Relaxed structures: Pbam PbZrO3(100) on F-43m ScNiSb(110)

1 cell of PbZrO3(100) on 4 of ScNiSb(110), with [001] along [1-10]; the film is strained by +4.7% and +2.8% in the plane and −2.5% along its normal. The learned potential PET-MAD placed the film on the substrate, for up to three pairs of terminations. DFT then relaxed up to 6 Å on each side of the interface, with the rest of the substrate held and the rest of the film rigid, and the same atoms of each slab alone.

The interface (44 Ni, 84 O, 28 Pb, 44 Sb, 44 Sc and 28 Zr atoms), relaxed in r2SCAN+rVV10:
272
Lattice="8.5783 0 0 0 12.1315 0 0 0 57.6" pbc="T T F"
Sb 0 3.015 6.931
Sb 4.29 3.015 6.931
Sb 0 9.081 6.931
Sb 4.29 9.081 6.931
Sc 0.001 6.031 7.134
Sc 4.29 6.031 7.134
Sc 0.001 12.096 7.134
Sc 4.29 12.096 7.134
Ni 2.144 4.454 7.234
Ni 6.434 4.454 7.234
Ni 2.144 10.52 7.234
Ni 6.434 10.52 7.234
Sb 2.144 0.01 9.213
Sb 6.433 0.01 9.213
Ni 0 1.508 9.228
Ni 4.289 1.508 9.228
Sc 2.147 3.027 9.184
Sc 6.436 3.027 9.184
Sb 2.144 6.076 9.213
Sb 6.433 6.076 9.213
Ni 0 7.574 9.228
Ni 4.289 7.574 9.228
Sc 2.147 9.093 9.184
Sc 6.436 9.093 9.184
Sc 0.002 0.001 11.348
Sc 4.291 0.001 11.348
Sb 4.288 3.034 11.347
Sb 8.577 3.034 11.347
Ni 2.144 4.547 11.349
Ni 6.433 4.547 11.349
Sc 0.002 6.067 11.348
Sc 4.291 6.067 11.348
Sb 4.288 9.1 11.347
Sb 8.577 9.1 11.347
Ni 2.144 10.612 11.349
Ni 6.433 10.612 11.349
Sb 2.145 0 13.475
Sb 6.434 0 13.475
Ni 0 1.516 13.475
Ni 4.289 1.516 13.475
Sc 2.145 3.033 13.475
Sc 6.434 3.033 13.475
Sb 2.145 6.066 13.475
Sb 6.434 6.066 13.475
Ni 0 7.582 13.475
Ni 4.289 7.582 13.475
Sc 2.145 9.099 13.475
Sc 6.434 9.099 13.475
Sc 0 0 15.619
Sc 4.289 0 15.619
Sb 0 3.033 15.619
Sb 4.289 3.033 15.619
Ni 2.145 4.549 15.619
Ni 6.434 4.549 15.619
Sc 0 6.066 15.619
Sc 4.289 6.066 15.619
Sb 0 9.099 15.619
Sb 4.289 9.099 15.619
Ni 2.145 10.615 15.619
Ni 6.434 10.615 15.619
Sb 2.145 0 17.764
Sb 6.434 0 17.764
Ni 0 1.516 17.764
Ni 4.289 1.516 17.764
Sc 2.145 3.033 17.764
Sc 6.434 3.033 17.764
Sb 2.145 6.066 17.764
Sb 6.434 6.066 17.764
Ni 0 7.582 17.764
Ni 4.289 7.582 17.764
Sc 2.145 9.099 17.764
Sc 6.434 9.099 17.764
Sc 0 0 19.908
Sc 4.289 0 19.908
Sb 0 3.033 19.908
Sb 4.289 3.033 19.908
Ni 2.145 4.549 19.908
Ni 6.434 4.549 19.908
Sc 0 6.066 19.908
Sc 4.289 6.066 19.908
Sb 0 9.099 19.908
Sb 4.289 9.099 19.908
Ni 2.145 10.615 19.908
Ni 6.434 10.615 19.908
Sb 2.145 0 22.053
Sb 6.434 0 22.053
Ni 0 1.516 22.053
Ni 4.289 1.516 22.053
Sc 2.145 3.033 22.053
Sc 6.434 3.033 22.053
Sb 2.145 6.066 22.053
Sb 6.434 6.066 22.053
Ni 0 7.582 22.053
Ni 4.289 7.582 22.053
Sc 2.145 9.099 22.053
Sc 6.434 9.099 22.053
Sb 0.002 3.017 24.169
Sb 4.294 3.018 24.174
Ni 2.152 4.543 24.153
Ni 6.434 4.553 24.165
Sc 4.308 6.058 24.179
Sc 8.569 6.056 24.181
Sb 0.005 9.114 24.164
Sb 4.283 9.096 24.192
Ni 2.155 10.62 24.224
Ni 6.422 10.618 24.212
Sc 0.005 12.112 24.245
Sc 4.285 12.129 24.278
Sb 2.201 6.057 26.237
Ni 0.008 7.603 26.233
Ni 0.001 1.455 26.292
Sc 2.152 2.952 26.261
Sc 6.427 3.008 26.266
Sb 6.393 6.095 26.31
Ni 4.272 7.579 26.341
Sc 2.144 9.131 26.347
Sc 6.422 9.117 26.327
Ni 4.295 1.5 26.375
Sb 6.434 0.037 26.497
Sb 2.145 12.129 26.52
Sb -0.001 2.964 28.29
Ni 2.055 4.381 28.284
Ni 6.513 4.498 28.273
Sc 0.09 6.147 28.288
Sb 4.305 3.139 28.396
Sb 4.26 9.207 28.404
Sb 8.572 9.225 28.354
Ni 6.401 10.585 28.451
Ni 2.11 10.778 28.732
Sc 3.846 6.12 28.994
Sc 4.185 0.138 29.204
Sc 8.559 0.128 29.268
O 1.823 5.856 29.6
O 7.456 5.452 29.817
Pb 2.098 8.562 30.418
Pb 6.493 8.021 30.639
O 4.789 5.843 30.694
Zr 5.841 4.151 30.777
Zr 0.499 4.857 30.907
O 4.121 0.515 31.172
O 8.574 0.545 31.218
Pb 2.027 11.432 31.64
O 7.794 3.439 31.65
O 4.78 9.238 31.787
O 8.106 9.296 31.836
O 4.466 3.363 31.928
O 0.198 6.424 31.895
Zr 4.299 1.614 32.92
Pb 6.596 10.58 32.922
Zr 8.443 1.846 32.984
O 1.96 2.001 33.117
O 6.376 7.612 33.234
O 6.298 1.5 33.265
Zr 0.169 7.986 33.314
O 2.197 8.095 33.279
Zr 4.271 8.084 33.308
Pb 2.649 4.634 33.368
Pb 6.556 5.395 33.574
O 4.204 6.091 34.202
O 8.28 3.304 34.516
O 8.481 6.346 34.525
O 3.985 0.401 34.632
O 8.483 0.439 34.599
O 4.025 3.26 34.574
O 8.212 9.495 34.619
O 4.573 9.422 34.691
Pb 2.28 1.885 35.53
Pb 6.614 1.744 35.617
O 2.098 4.807 35.716
O 6.392 5.238 35.89
Zr 4.256 10.966 35.967
Zr 8.526 10.967 35.967
Zr 4.257 4.902 36.062
Zr 8.526 4.903 36.062
O 6.392 11.304 36.145
Pb 2.105 7.843 36.272
Pb 6.391 7.984 36.318
O 2.102 10.672 36.281
O 0.201 6.58 37.244
O 4.005 6.578 37.244
O 4.39 3.391 37.448
O 8.39 3.392 37.448
O 4.662 9.457 37.449
O 8.12 9.457 37.449
O 0.205 0.207 37.646
O 4.002 0.208 37.644
O 2.103 8.237 38.615
Pb 6.393 10.927 38.58
Pb 2.1 11.077 38.62
O 6.391 7.605 38.748
Zr 4.256 1.879 38.833
Zr 8.527 1.879 38.834
Zr 4.255 7.944 38.927
Zr 8.528 7.943 38.926
O 6.391 1.543 39.007
O 2.103 2.172 39.149
Pb 2.101 4.999 39.14
Pb 6.392 4.861 39.18
O 0.201 6.267 40.109
O 4.002 6.269 40.111
O 4.662 3.392 40.311
O 8.122 3.393 40.311
O 4.395 9.454 40.315
O 8.391 9.455 40.314
O 0.198 0.51 40.513
O 4.004 0.508 40.512
Pb 6.391 1.914 41.443
Pb 2.104 1.769 41.488
O 2.102 4.608 41.477
O 6.392 5.238 41.622
Zr 4.256 10.966 41.699
Zr 8.526 10.967 41.699
Zr 4.257 4.902 41.793
Zr 8.526 4.903 41.793
O 6.392 11.304 41.876
Pb 2.105 7.843 42.004
Pb 6.391 7.984 42.05
O 2.102 10.672 42.012
O 0.201 6.58 42.976
O 4.005 6.578 42.976
O 4.39 3.391 43.179
O 8.39 3.392 43.18
O 4.662 9.457 43.181
O 8.12 9.457 43.181
O 0.205 0.207 43.378
O 4.002 0.208 43.376
O 2.103 8.237 44.347
Pb 6.393 10.927 44.311
Pb 2.1 11.077 44.352
O 6.391 7.605 44.48
Zr 4.256 1.879 44.565
Zr 8.527 1.879 44.565
O 6.391 1.543 44.739
Zr 4.255 7.944 44.658
Zr 8.528 7.943 44.658
O 2.103 2.172 44.881
Pb 6.392 4.861 44.912
Pb 2.101 4.999 44.872
O 4.095 6.235 45.777
O 0.161 6.252 45.821
O 4.614 3.385 46.024
O 8.145 3.382 46.019
O 8.457 9.522 45.983
O 4.063 0.515 46.237
O 4.43 9.375 46.175
O 0.092 0.61 46.316
Pb 6.499 1.792 47.104
O 2.117 4.492 47.087
Pb 2.061 1.956 47.178
O 6.37 5.194 47.344
Zr 8.544 10.897 47.42
Zr 4.254 11.006 47.443
Zr 4.228 4.91 47.466
Zr 8.507 4.997 47.498
O 6.393 11.4 47.586
O 2.112 10.983 47.812
Pb 5.711 7.941 47.903
O 3.908 6.618 48.563
O 0.505 6.312 48.811
O 8.517 3.337 48.851
O 4.228 3.426 48.946
O 4.737 9.679 49.009
O 8.16 9.748 49.012
O 4.153 0.32 49.199
Pb 2.025 7.74 49.164
O 0.043 0.342 49.253
Pb 6.467 10.838 49.934
Pb 2.068 11.503 50.055
Zr 4.321 1.989 50.159
Zr 8.47 2.02 50.181
O 6.38 1.95 50.637
O 2.111 1.76 50.671

The strained slab of Pbam PbZrO3(100) alone (84 O, 28 Pb and 28 Zr atoms), relaxed in r2SCAN+rVV10:
140
Lattice="8.5783 0 0 0 12.1315 0 0 0 34.56" pbc="T T F"
O 2.192 4.901 6.926
O 6.488 5.009 6.917
Zr 4.226 4.799 7.385
Zr 8.549 4.844 7.389
Pb 6.215 7.729 7.62
Pb 1.944 7.975 7.644
O 0.108 6.534 8.327
O 4.368 6.45 8.383
O 4.543 9.136 8.502
O 0.363 9.253 8.611
O 4.305 3.407 8.661
O 8.498 3.504 8.715
O 0.2 0.389 8.786
O 4.004 0.183 8.98
Pb 5.622 10.946 9.466
Pb 1.539 11.078 9.624
O 2.219 7.746 9.87
O 6.487 7.693 9.879
Zr 4.13 1.841 10.04
Zr 8.424 1.844 10.021
Zr 4.241 7.912 10.174
Zr 8.517 7.95 10.176
O 6.362 1.659 10.267
O 2.109 2.204 10.437
Pb 2.053 4.967 10.412
Pb 6.354 4.739 10.49
O 4.184 6.221 11.313
O 0.223 6.262 11.318
O 4.445 9.55 11.398
O 4.649 3.406 11.547
O 8.217 3.439 11.547
O 8.53 9.439 11.528
O 0.243 0.453 11.679
O 4.126 0.567 11.818
Pb 6.224 1.827 12.64
Pb 2.012 1.819 12.694
O 2.129 4.667 12.73
O 6.401 5.234 12.849
Zr 4.265 10.962 12.927
Zr 8.535 10.963 12.926
Zr 4.265 4.898 13.021
Zr 8.535 4.899 13.021
O 6.401 11.301 13.104
Pb 2.113 7.84 13.231
O 2.111 10.668 13.24
Pb 6.4 7.98 13.277
O 0.21 6.576 14.203
O 4.013 6.574 14.203
O 4.399 3.387 14.407
O 8.399 3.388 14.408
O 4.671 9.453 14.408
O 8.129 9.453 14.408
O 0.213 0.203 14.605
O 4.011 0.204 14.604
Pb 6.402 10.923 15.539
O 2.112 8.233 15.574
Pb 2.109 11.073 15.58
O 6.4 7.602 15.708
Zr 4.265 1.875 15.793
Zr 8.536 1.875 15.793
Zr 4.263 7.94 15.886
Zr 8.537 7.939 15.886
O 6.4 1.539 15.966
O 2.111 2.168 16.108
Pb 6.401 4.857 16.14
Pb 2.11 4.995 16.099
O 0.21 6.263 17.069
O 4.011 6.265 17.071
O 4.67 3.388 17.27
O 8.131 3.389 17.27
O 4.404 9.45 17.274
O 8.4 9.451 17.273
O 0.207 0.506 17.473
O 4.013 0.504 17.471
Pb 2.113 1.766 18.448
Pb 6.399 1.91 18.402
O 2.111 4.604 18.437
O 6.401 5.234 18.581
Zr 4.265 10.962 18.658
Zr 8.535 10.963 18.658
Zr 4.265 4.898 18.752
Zr 8.535 4.899 18.752
O 6.401 11.301 18.835
Pb 2.113 7.84 18.963
Pb 6.4 7.98 19.009
O 2.111 10.668 18.971
O 0.21 6.576 19.935
O 4.013 6.574 19.935
O 4.399 3.387 20.139
O 8.399 3.388 20.139
O 4.671 9.453 20.14
O 8.129 9.453 20.14
O 0.213 0.203 20.337
O 4.011 0.204 20.335
O 2.112 8.233 21.306
Pb 6.402 10.923 21.27
Pb 2.109 11.073 21.311
O 6.4 7.602 21.439
Zr 4.265 1.875 21.524
Zr 8.536 1.875 21.525
Zr 4.263 7.94 21.618
Zr 8.537 7.939 21.617
O 6.4 1.539 21.698
O 2.111 2.168 21.84
Pb 2.11 4.995 21.831
Pb 6.401 4.857 21.871
O 4.104 6.231 22.736
O 0.169 6.248 22.78
O 8.466 9.518 22.942
O 4.623 3.381 22.984
O 8.154 3.378 22.978
O 4.439 9.371 23.134
O 4.071 0.511 23.197
O 0.101 0.606 23.276
O 2.126 4.488 24.046
Pb 6.508 1.788 24.063
Pb 2.07 1.952 24.137
O 6.378 5.191 24.304
Zr 4.237 4.906 24.426
Zr 8.553 10.893 24.379
Zr 4.262 11.002 24.402
Zr 8.516 4.993 24.457
O 6.402 11.396 24.546
O 2.121 10.979 24.771
Pb 5.72 7.938 24.863
O 3.917 6.614 25.522
O 8.526 3.333 25.81
O 0.513 6.308 25.77
O 4.237 3.423 25.905
O 4.746 9.675 25.968
O 8.169 9.744 25.971
Pb 2.034 7.736 26.123
O 0.052 0.338 26.212
O 4.162 0.316 26.158
Pb 6.476 10.834 26.893
Pb 2.077 11.499 27.015
Zr 4.33 1.985 27.119
Zr 8.479 2.016 27.14
O 2.12 1.757 27.63
O 6.389 1.947 27.596

The interface (44 Ni, 84 O, 28 Pb, 44 Sb, 44 Sc and 28 Zr atoms), relaxed in r2SCAN+rVV10:
272
Lattice="8.5783 0 0 0 12.1315 0 0 0 57.6" pbc="T T F"
Sb 0 3.015 6.543
Sb 4.29 3.015 6.543
Sb 0 9.081 6.543
Sb 4.29 9.081 6.543
Sc 0.001 6.031 6.745
Sc 4.29 6.031 6.745
Sc 0.001 12.096 6.745
Sc 4.29 12.096 6.745
Ni 2.144 4.454 6.845
Ni 6.434 4.454 6.845
Ni 2.144 10.52 6.845
Ni 6.434 10.52 6.845
Sb 2.144 0.01 8.825
Sb 6.433 0.01 8.825
Ni 0 1.508 8.84
Ni 4.289 1.508 8.84
Sc 2.147 3.027 8.795
Sc 6.436 3.027 8.795
Sb 2.144 6.076 8.825
Sb 6.433 6.076 8.825
Ni 0 7.574 8.84
Ni 4.289 7.574 8.84
Sc 2.147 9.093 8.795
Sc 6.436 9.093 8.795
Sc 0.002 0.001 10.96
Sc 4.291 0.001 10.96
Sb 4.288 3.034 10.958
Sb 8.577 3.034 10.958
Ni 2.144 4.547 10.96
Ni 6.433 4.547 10.96
Sc 0.002 6.067 10.96
Sc 4.291 6.067 10.96
Sb 4.288 9.1 10.958
Sb 8.577 9.1 10.958
Ni 2.144 10.612 10.96
Ni 6.433 10.612 10.96
Sb 2.145 0 13.086
Sb 6.434 0 13.086
Ni 0 1.516 13.086
Ni 4.289 1.516 13.086
Sc 2.145 3.033 13.086
Sc 6.434 3.033 13.086
Sb 2.145 6.066 13.086
Sb 6.434 6.066 13.086
Ni 0 7.582 13.086
Ni 4.289 7.582 13.086
Sc 2.145 9.099 13.086
Sc 6.434 9.099 13.086
Sc 0 0 15.231
Sc 4.289 0 15.231
Sb 0 3.033 15.231
Sb 4.289 3.033 15.231
Ni 2.145 4.549 15.231
Ni 6.434 4.549 15.231
Sc 0 6.066 15.231
Sc 4.289 6.066 15.231
Sb 0 9.099 15.231
Sb 4.289 9.099 15.231
Ni 2.145 10.615 15.231
Ni 6.434 10.615 15.231
Sb 2.145 0 17.375
Sb 6.434 0 17.375
Ni 0 1.516 17.375
Ni 4.289 1.516 17.375
Sc 2.145 3.033 17.375
Sc 6.434 3.033 17.375
Sb 2.145 6.066 17.375
Sb 6.434 6.066 17.375
Ni 0 7.582 17.375
Ni 4.289 7.582 17.375
Sc 2.145 9.099 17.375
Sc 6.434 9.099 17.375
Sc 0 0 19.52
Sc 4.289 0 19.52
Sb 0 3.033 19.52
Sb 4.289 3.033 19.52
Ni 2.145 4.549 19.52
Ni 6.434 4.549 19.52
Sc 0 6.066 19.52
Sc 4.289 6.066 19.52
Sb 0 9.099 19.52
Sb 4.289 9.099 19.52
Ni 2.145 10.615 19.52
Ni 6.434 10.615 19.52
Sb 2.145 0 21.664
Sb 6.434 0 21.664
Ni 0 1.516 21.664
Ni 4.289 1.516 21.664
Sc 2.145 3.033 21.664
Sc 6.434 3.033 21.664
Sb 2.145 6.066 21.664
Sb 6.434 6.066 21.664
Ni 0 7.582 21.664
Ni 4.289 7.582 21.664
Sc 2.145 9.099 21.664
Sc 6.434 9.099 21.664
Sb 0 3.016 23.797
Sb 4.289 3.017 23.805
Ni 2.145 4.541 23.784
Ni 6.433 4.541 23.784
Sc 0 6.042 23.782
Sc 4.289 6.044 23.79
Sb 0 9.098 23.794
Sb 4.289 9.097 23.793
Ni 2.145 10.624 23.811
Ni 6.432 10.624 23.811
Sc 4.288 12.122 23.845
Sc 8.577 12.12 23.845
Ni 4.287 1.472 25.928
Ni 8.576 1.483 25.946
Sc 2.117 3.02 25.943
Sc 6.46 3.02 25.942
Sb 2.147 6.08 25.908
Sb 6.433 6.08 25.907
Ni 0 7.523 25.868
Ni 4.289 7.532 25.911
Sc 2.169 9.088 25.939
Sc 6.407 9.088 25.939
Sb 2.136 0.022 26.015
Sb 6.437 0.022 26.015
Ni 2.13 4.522 27.883
Ni 6.45 4.523 27.883
Sb 4.291 3.091 28.016
Sc 0.001 6.014 27.987
Sc 4.291 6.057 28.015
Sb 8.576 9.043 27.981
Ni 2.143 10.547 27.996
Ni 6.423 10.547 27.995
Sb 0.001 3.035 28.183
Sb 4.286 9.033 28.165
Sc 4.281 12.026 28.283
Sc 8.57 12.04 28.319
O 8.562 11.821 30.299
O 4.274 11.946 30.279
Zr 2.126 11.687 30.888
Zr 6.421 11.69 30.888
Pb 4.266 2.586 31.199
Pb 8.554 8.683 31.253
O 2.108 10.148 31.983
O 6.43 10.153 31.986
O 2.154 1.054 32.112
O 6.384 1.059 32.109
O 2.773 3.929 32.323
O 5.757 3.929 32.322
O 1.508 7.296 32.264
O 7.022 7.297 32.265
Pb 4.265 5.266 33.42
Pb 8.554 6.031 33.399
Zr 2.015 2.561 33.616
Zr 6.517 2.563 33.617
O 4.266 8.545 33.6
Zr 2.233 8.614 33.651
Zr 6.298 8.615 33.651
O 8.555 9.05 33.737
O 8.555 2.882 33.766
O 4.267 2.038 33.924
Pb 4.266 11.638 33.896
Pb 8.555 11.307 33.959
O 2.251 10.415 34.798
O 6.28 10.416 34.799
O 2.502 4.022 35.121
O 6.03 4.024 35.12
O 1.932 7.129 35.062
O 6.6 7.13 35.062
O 1.796 1.147 35.157
O 6.736 1.147 35.156
Pb 4.266 2.52 36.17
O 4.265 11.905 36.228
Pb 8.555 2.33 36.267
Zr 2.111 5.59 36.432
Zr 6.419 5.591 36.432
O 8.555 11.319 36.355
Zr 2.111 11.655 36.527
Zr 6.42 11.656 36.527
O 8.555 5.253 36.609
O 4.265 5.886 36.746
Pb 4.268 8.714 36.737
Pb 8.554 8.574 36.783
O 2.364 9.978 37.709
O 6.168 9.979 37.709
O 1.975 1.034 37.913
O 6.553 1.035 37.913
O 1.705 7.101 37.914
O 6.825 7.101 37.914
O 2.368 4.219 38.111
O 6.165 4.218 38.109
Pb 8.556 5.63 39.045
Pb 4.263 5.481 39.086
O 4.266 8.321 39.08
O 8.554 8.952 39.214
Zr 2.111 2.547 39.299
Zr 6.42 2.547 39.298
Zr 2.113 8.615 39.392
Zr 6.418 8.614 39.392
O 8.555 2.883 39.472
O 4.266 2.253 39.614
Pb 4.264 11.558 39.605
Pb 8.555 11.696 39.645
O 2.364 10.29 40.575
O 6.165 10.289 40.577
O 1.707 1.033 40.776
O 6.824 1.034 40.776
O 1.976 7.102 40.779
O 6.558 7.104 40.78
O 2.361 3.916 40.978
O 6.167 3.918 40.977
Pb 8.554 2.512 41.908
O 4.265 11.949 41.942
Pb 4.267 2.657 41.953
O 8.555 11.319 42.087
Zr 2.111 5.59 42.164
Zr 6.419 5.591 42.164
O 8.555 5.253 42.341
Zr 2.111 11.655 42.258
Zr 6.42 11.656 42.258
O 4.265 5.886 42.477
Pb 8.554 8.574 42.515
Pb 4.268 8.714 42.469
O 2.364 9.978 43.441
O 6.168 9.979 43.441
O 1.975 1.034 43.645
O 6.553 1.035 43.644
O 1.705 7.101 43.646
O 6.825 7.101 43.646
O 2.368 4.219 43.843
O 6.165 4.218 43.841
Pb 4.263 5.481 44.817
Pb 8.556 5.63 44.776
O 4.266 8.321 44.812
O 8.554 8.952 44.945
Zr 2.111 2.547 45.031
Zr 6.42 2.547 45.03
Zr 2.113 8.615 45.123
Zr 6.418 8.614 45.123
O 8.555 2.883 45.204
O 4.266 2.253 45.346
Pb 4.264 11.558 45.337
Pb 8.555 11.696 45.377
O 1.779 0.922 46.412
O 6.75 0.916 46.406
O 2.464 10.176 46.443
O 6.061 10.169 46.449
O 1.913 7.093 46.49
O 6.626 7.091 46.491
O 2.259 3.818 46.737
O 6.283 3.814 46.744
O 4.265 0.015 47.58
Pb 8.542 2.894 47.617
Pb 4.256 2.549 47.66
O 8.554 11.328 47.812
O 8.561 5.141 47.945
Zr 2.243 5.594 47.913
Zr 6.292 5.596 47.916
O 4.27 5.727 47.942
Zr 2.042 11.675 47.934
Zr 6.484 11.678 47.936
Pb 8.558 8.206 48.156
Pb 4.27 8.926 48.245
O 1.513 6.944 49.279
O 7.022 6.947 49.279
O 2.816 10.331 49.294
O 5.698 10.348 49.303
O 2.212 1 49.439
O 6.365 1.014 49.423
O 2.148 4.114 49.542
O 6.41 4.115 49.551
Pb 8.558 5.602 50.327
Pb 4.241 11.587 50.481
Zr 6.36 2.543 50.613
Zr 2.086 2.55 50.61
O 4.359 2.407 51.109
O 0.075 2.581 51.06

The strained slab of Pbam PbZrO3(100) alone (84 O, 28 Pb and 28 Zr atoms), relaxed in r2SCAN+rVV10:
140
Lattice="8.5783 0 0 0 12.1315 0 0 0 34.56" pbc="T T F"
O 8.482 11.608 6.968
O 4.185 11.742 6.957
Zr 2.149 11.635 7.43
Zr 6.449 11.631 7.43
Pb 4.262 2.542 7.634
Pb 8.552 8.586 7.704
O 2.075 10.069 8.501
O 6.432 10.065 8.498
O 2.17 1.015 8.643
O 6.329 1.01 8.64
O 2.813 3.82 8.761
O 5.712 3.819 8.761
O 7.03 7.25 8.764
O 1.493 7.252 8.764
Pb 4.262 5.199 9.898
Pb 8.55 6.001 9.926
Zr 2.015 2.515 10.115
Zr 6.508 2.515 10.114
O 4.262 8.486 10.103
Zr 2.231 8.578 10.133
Zr 6.295 8.579 10.133
O 8.548 9.022 10.132
O 8.55 2.832 10.249
O 4.259 1.989 10.4
Pb 8.563 11.261 10.416
Pb 4.272 11.589 10.361
O 2.231 10.373 11.294
O 6.287 10.373 11.296
O 2.51 4.018 11.57
O 6.014 4.017 11.57
O 1.898 7.096 11.559
O 6.627 7.096 11.559
O 1.811 1.134 11.667
O 6.709 1.133 11.665
Pb 4.262 2.441 12.653
O 4.262 11.879 12.727
Pb 8.551 2.285 12.77
O 8.553 11.284 12.845
Zr 2.109 5.555 12.922
Zr 6.417 5.556 12.923
Zr 2.108 11.619 13.017
Zr 6.417 11.62 13.017
O 8.553 5.218 13.1
O 4.263 5.85 13.236
Pb 4.265 8.679 13.227
Pb 8.552 8.539 13.273
O 2.362 9.943 14.199
O 6.165 9.944 14.2
O 1.972 0.999 14.404
O 6.551 1 14.403
O 1.703 7.065 14.404
O 6.823 7.066 14.405
O 2.365 4.184 14.601
O 6.163 4.182 14.6
Pb 8.553 5.595 15.535
Pb 4.261 5.445 15.576
O 4.264 8.285 15.57
O 8.552 8.917 15.704
Zr 2.109 2.511 15.789
Zr 6.417 2.512 15.789
Zr 2.111 8.579 15.882
Zr 6.415 8.578 15.882
O 8.552 2.848 15.963
O 4.263 2.218 16.105
Pb 4.262 11.523 16.096
Pb 8.553 11.661 16.136
O 2.362 10.255 17.065
O 6.163 10.254 17.067
O 1.704 0.997 17.266
O 6.822 0.998 17.267
O 1.974 7.067 17.269
O 6.556 7.069 17.271
O 2.359 3.881 17.469
O 6.164 3.883 17.468
Pb 8.551 2.476 18.398
Pb 4.265 2.621 18.444
O 4.262 11.914 18.433
O 8.553 11.284 18.577
Zr 2.109 5.555 18.654
Zr 6.417 5.556 18.654
Zr 2.108 11.619 18.749
Zr 6.417 11.62 18.749
O 8.553 5.218 18.831
O 4.263 5.85 18.968
Pb 8.552 8.539 19.005
Pb 4.265 8.679 18.959
O 2.362 9.943 19.931
O 6.165 9.944 19.931
O 1.972 0.999 20.135
O 6.551 1 20.135
O 1.703 7.065 20.136
O 6.823 7.066 20.136
O 2.365 4.184 20.333
O 6.163 4.182 20.331
Pb 4.261 5.445 21.307
Pb 8.553 5.595 21.267
O 4.264 8.285 21.302
O 8.552 8.917 21.435
Zr 2.109 2.511 21.521
Zr 6.417 2.512 21.52
Zr 2.111 8.579 21.613
Zr 6.415 8.578 21.614
O 8.552 2.848 21.694
O 4.263 2.218 21.836
Pb 4.262 11.523 21.827
Pb 8.553 11.661 21.867
O 1.777 0.886 22.902
O 6.747 0.881 22.896
O 2.462 10.141 22.933
O 6.059 10.134 22.939
O 1.91 7.058 22.981
O 6.624 7.056 22.981
O 2.257 3.783 23.227
O 6.281 3.779 23.234
Pb 8.54 2.858 24.107
O 4.263 12.111 24.07
Pb 4.254 2.514 24.151
O 8.552 11.292 24.302
O 8.558 5.105 24.435
Zr 2.241 5.559 24.404
Zr 6.289 5.561 24.406
O 4.268 5.691 24.433
Zr 2.04 11.64 24.425
Zr 6.482 11.643 24.427
Pb 8.556 8.171 24.646
Pb 4.268 8.891 24.736
O 1.51 6.909 25.77
O 7.02 6.912 25.77
O 2.813 10.295 25.785
O 5.695 10.313 25.793
O 2.209 0.964 25.929
O 6.363 0.979 25.913
O 2.146 4.079 26.032
O 6.408 4.08 26.041
Pb 8.555 5.566 26.818
Pb 4.239 11.552 26.971
Zr 2.083 2.515 27.101
Zr 6.357 2.508 27.103
O 4.356 2.372 27.6
O 0.073 2.546 27.55
